Relaxed point defects in Cu2Al2Se3S (C2)

Each is one defect in a periodic cell, named by the atoms that it adds and removes. Nearby atoms may have rearranged, and its site needn't be the most stable one. Unless it was free, the lattice is the bulk crystal's, which may come from another functional.

Mn in place of one Al atom (Al11Cu12MnS6Se18, charge +4, atomic moments summing to 2 μB), loosely relaxed in r2SCAN:
48
Lattice="3.6279 -8.2782 4.936 3.6279 8.2782 4.936 -4.9292 0 9.8682" pbc="T T T"
Se 1.199 -1.463 3.716
Se 1.217 4.053 3.747
Cu -0.682 -0.016 4.2
Se 3.631 1.284 4.957
Cu 1.85 -2.763 5.633
Cu 1.838 2.753 5.671
Se -0.019 1.275 6.15
Mn 4.149 -5.686 6.818
Al 4.194 -0.121 6.837
Al 4.203 5.419 6.796
S 2.31 -6.975 7.429
S 2.4 -1.424 7.417
S 2.413 4.119 7.399
Al 0.545 -5.637 8.003
Al 0.609 -0.123 8.001
Al 0.609 5.398 7.993
Se -1.273 4.052 8.646
Se -1.273 -1.467 8.662
Se 4.806 1.309 8.663
Cu -3.105 0.016 9.15
Cu 2.983 -2.802 9.161
Cu 2.942 2.773 9.164
Se 1.164 -4.237 9.866
Se 1.178 1.288 9.872
Se 1.148 6.825 9.862
Cu -0.62 -2.788 10.579
Cu 5.439 -0.005 10.601
Cu -0.601 2.74 10.574
Se 3.603 -1.482 11.078
Se -2.435 1.278 11.077
Se 3.598 4.072 11.096
Al 1.727 -5.643 11.738
Al 1.721 -0.131 11.739
Al 1.719 5.425 11.739
S -0.079 -6.926 12.338
S -0.066 -1.434 12.326
S -0.068 4.111 12.327
Al -1.878 -5.619 12.914
Al -1.836 -0.122 12.938
Al -1.847 5.415 12.954
Se 2.31 1.271 13.59
Cu 0.491 -2.765 14.087
Cu 0.461 2.749 14.082
Se -1.308 -4.2 14.78
Se -1.288 6.841 14.812
Cu 2.979 -0.016 15.531
Se 1.133 -1.479 16.038
Se 1.133 4.056 15.999

Mn in place of one Al atom (Al11Cu12MnS6Se18, charge +2), loosely relaxed in r2SCAN:
48
Lattice="3.6279 -8.2782 4.936 3.6279 8.2782 4.936 -4.9292 0 9.8682" pbc="T T T"
Se 1.187 3.963 3.599
Se 1.208 -1.493 3.691
Cu -0.669 -0.015 4.127
Se 3.658 -4.302 5.017
Cu 1.878 -2.79 5.632
Cu 1.809 2.762 5.611
Se -0.051 1.268 6.132
Mn 4.181 -5.675 6.79
Al 4.175 -0.103 6.814
Al 4.188 5.374 6.789
S 2.461 -6.875 7.365
S 2.405 -1.421 7.407
S 2.378 4.097 7.369
Al 0.6 -5.631 7.988
Al 0.59 -0.137 7.971
Al 0.592 5.385 7.988
Se -1.273 -1.484 8.64
Se -1.299 4.044 8.619
Se 4.807 1.301 8.665
Cu 2.921 2.76 9.148
Cu 2.996 -2.822 9.151
Cu -3.108 0.002 9.15
Se 1.161 6.808 9.843
Se 1.158 -4.239 9.859
Se 1.129 1.263 9.858
Cu -0.649 -2.779 10.601
Cu 5.48 0.022 10.632
Cu -0.669 2.713 10.566
Se 3.621 -1.485 11.077
Se -2.57 1.324 11.114
Se 3.612 4.056 11.076
Al 1.713 -5.654 11.718
Al 1.728 -0.143 11.717
Al 1.718 5.407 11.719
S -0.075 -6.934 12.34
S -0.074 -1.42 12.332
S -0.083 4.092 12.302
Al -1.866 -5.648 12.93
Al -1.854 -0.128 12.94
Al -1.861 5.399 12.91
Se 2.368 1.273 13.542
Cu 0.513 2.758 14.043
Cu 0.466 -2.761 14.104
Se -1.3 1.31 14.79
Se -1.3 6.785 14.792
Cu 2.984 -0.002 15.511
Se 1.114 -1.457 16.029
Se 1.126 4.027 16.034

Mn in place of one Al atom (Al11Cu12MnS6Se18, atomic moments summing to 3.7 μB), loosely relaxed in r2SCAN:
48
Lattice="3.6279 -8.2782 4.936 3.6279 8.2782 4.936 -4.9292 0 9.8682" pbc="T T T"
Se 1.197 -1.451 3.686
Se 1.227 4.083 3.773
Cu -0.691 -0.023 4.237
Se 3.608 1.272 4.938
Cu 1.839 -2.747 5.632
Cu 1.84 2.778 5.698
Se -0.029 1.286 6.184
Mn 4.156 -5.65 6.796
Al 4.189 -0.116 6.803
Al 4.193 5.414 6.795
S 2.316 -6.998 7.437
S 2.4 -1.409 7.409
S 2.405 4.143 7.432
Al 0.59 -5.683 8.011
Al 0.6 -0.132 8.004
Al 0.6 5.409 8.013
Se -1.26 -1.493 8.633
Se 4.835 1.288 8.634
Se -1.268 4.048 8.636
Cu 2.97 -2.782 9.154
Cu -3.09 -0.001 9.152
Cu 2.991 2.767 9.153
Se 1.161 -4.259 9.871
Se 1.191 1.28 9.859
Se 1.143 6.788 9.896
Cu -0.626 -2.782 10.597
Cu 5.43 -0.019 10.61
Cu -0.601 2.735 10.579
Se 3.575 -1.485 11.11
Se -2.42 1.257 11.074
Se 3.607 4.047 11.124
Al 1.72 -5.649 11.745
Al 1.73 -0.108 11.744
Al 1.718 5.377 11.745
S -0.074 -6.916 12.345
S -0.052 -1.396 12.313
S -0.088 4.123 12.332
Al -1.868 -5.61 12.917
Al -1.847 -0.115 12.912
Al -1.884 5.411 12.958
Se 2.324 1.286 13.587
Cu 0.496 -2.749 14.047
Cu 0.461 2.756 14.062
Se -1.313 -4.177 14.721
Se -1.287 6.821 14.804
Cu 2.977 -0.002 15.546
Se 1.119 -1.472 16.039
Se 1.113 4.049 16.008

Mn in place of one Al atom (Al11Cu12MnS6Se18, charge -2, atomic moments summing to 4.1 μB), loosely relaxed in r2SCAN:
48
Lattice="3.6279 -8.2782 4.936 3.6279 8.2782 4.936 -4.9292 0 9.8682" pbc="T T T"
Se 1.2 -1.443 3.676
Se 1.229 4.084 3.773
Cu -0.688 -0.009 4.225
Se 3.591 1.262 4.945
Cu 1.84 -2.759 5.617
Cu 1.834 2.803 5.699
Se -0.03 1.289 6.183
Mn 4.078 -5.663 6.831
Al 4.195 -0.135 6.786
Al 4.182 5.44 6.778
S 2.25 -7.028 7.429
S 2.401 -1.414 7.389
S 2.417 4.15 7.437
Al 0.596 -5.691 8.006
Al 0.626 -0.129 7.998
Al 0.607 5.401 8.017
Se -1.245 -1.483 8.615
Se 4.841 1.286 8.604
Se -1.241 4.03 8.642
Cu 2.982 -2.774 9.128
Cu -3.057 0.049 9.155
Cu 3.003 2.767 9.152
Se 1.165 -4.26 9.862
Se 1.211 1.266 9.858
Se 1.143 6.795 9.893
Cu -0.629 -2.786 10.586
Cu 5.408 -0.021 10.573
Cu -0.59 2.727 10.61
Se 3.559 -1.498 11.12
Se -2.429 1.286 11.108
Se 3.607 4.046 11.127
Al 1.72 -5.636 11.74
Al 1.713 -0.125 11.746
Al 1.724 5.374 11.729
S -0.068 -6.908 12.331
S -0.049 -1.429 12.323
S -0.063 4.126 12.333
Al -1.852 -5.585 12.932
Al -1.836 -0.104 12.882
Al -1.864 5.381 13.018
Se 2.298 1.291 13.587
Cu 0.509 -2.775 14.061
Cu 0.428 2.76 14.09
Se -1.314 -4.193 14.728
Se -1.268 6.872 14.803
Cu 2.958 0 15.545
Se 1.101 4.064 16.011
Se 1.131 -1.503 16.066

Mn in place of one Al atom (Al11Cu12MnS6Se18, charge -1, atomic moments summing to 4.5 μB), loosely relaxed in r2SCAN:
48
Lattice="3.6279 -8.2782 4.936 3.6279 8.2782 4.936 -4.9292 0 9.8682" pbc="T T T"
Se 1.19 -1.443 3.692
Se 1.236 4.095 3.78
Cu -0.697 -0.006 4.23
Se 3.603 1.259 4.939
Cu 1.834 -2.756 5.632
Cu 1.84 2.785 5.701
Se -0.03 1.291 6.18
Mn 4.144 -5.671 6.817
Al 4.193 -0.127 6.797
Al 4.192 5.428 6.803
S 2.266 -6.998 7.437
S 2.398 -1.404 7.396
S 2.416 4.142 7.434
Al 0.568 -5.685 8.017
Al 0.615 -0.125 7.998
Al 0.602 5.395 8.009
Se -1.25 -1.478 8.624
Se 4.845 1.284 8.619
Se -1.25 4.031 8.638
Cu 2.972 -2.768 9.135
Cu -3.087 0.021 9.143
Cu 3.006 2.766 9.154
Se 1.156 -4.255 9.866
Se 1.21 1.27 9.857
Se 1.142 6.783 9.889
Cu -0.635 -2.774 10.593
Cu 5.424 -0.028 10.592
Cu -0.584 2.74 10.601
Se 3.567 -1.495 11.117
Se -2.402 1.255 11.085
Se 3.599 4.046 11.129
Al 1.723 -5.64 11.738
Al 1.72 -0.125 11.741
Al 1.724 5.385 11.744
S -0.071 -6.907 12.333
S -0.055 -1.411 12.327
S -0.075 4.133 12.337
Al -1.861 -5.598 12.925
Al -1.85 -0.12 12.899
Al -1.876 5.406 12.97
Se 2.301 1.281 13.584
Cu 0.509 -2.766 14.055
Cu 0.444 2.759 14.072
Se -1.319 -4.185 14.721
Se -1.278 6.83 14.806
Cu 2.976 0.001 15.541
Se 1.127 -1.482 16.044
Se 1.105 4.056 16.011

Mn in place of one Al atom (Al11Cu12MnS6Se18, charge +1, atomic moments summing to 2.8 μB), loosely relaxed in r2SCAN:
48
Lattice="3.6279 -8.2782 4.936 3.6279 8.2782 4.936 -4.9292 0 9.8682" pbc="T T T"
Se 1.192 -1.45 3.672
Se 1.223 4.044 3.74
Cu -0.693 -0.009 4.193
Se 3.62 1.286 4.934
Cu 1.837 -2.751 5.609
Cu 1.834 2.769 5.682
Se -0.036 1.28 6.164
Mn 4.17 -5.684 6.776
Al 4.183 -0.123 6.793
Al 4.194 5.396 6.785
S 2.313 -6.986 7.399
S 2.4 -1.425 7.394
S 2.403 4.126 7.421
Al 0.572 -5.665 7.987
Al 0.6 -0.137 7.986
Al 0.604 5.398 7.998
Se -1.264 -1.494 8.634
Se 4.825 1.275 8.627
Se -1.281 4.052 8.622
Cu 2.974 -2.812 9.139
Cu -3.099 -0.009 9.146
Cu 2.979 2.753 9.149
Se 1.186 1.267 9.849
Se 1.158 -4.264 9.855
Se 1.147 6.804 9.871
Cu -0.599 2.73 10.541
Cu -0.617 -2.784 10.585
Cu 5.425 -0.036 10.598
Se 3.579 -1.5 11.088
Se -2.414 1.259 11.056
Se 3.601 4.057 11.098
Al 1.714 -5.654 11.733
Al 1.723 -0.122 11.735
Al 1.719 5.39 11.728
S -0.078 -6.93 12.333
S -0.063 -1.411 12.316
S -0.077 4.108 12.3
Al -1.88 -5.629 12.898
Al -1.842 -0.112 12.923
Al -1.87 5.388 12.931
Se 2.332 1.278 13.571
Cu 0.478 2.757 14.042
Cu 0.468 -2.773 14.064
Se -1.332 -4.211 14.727
Se -1.296 6.805 14.79
Cu 2.969 -0.017 15.531
Se 1.118 -1.484 16.025
Se 1.122 4.043 15.998
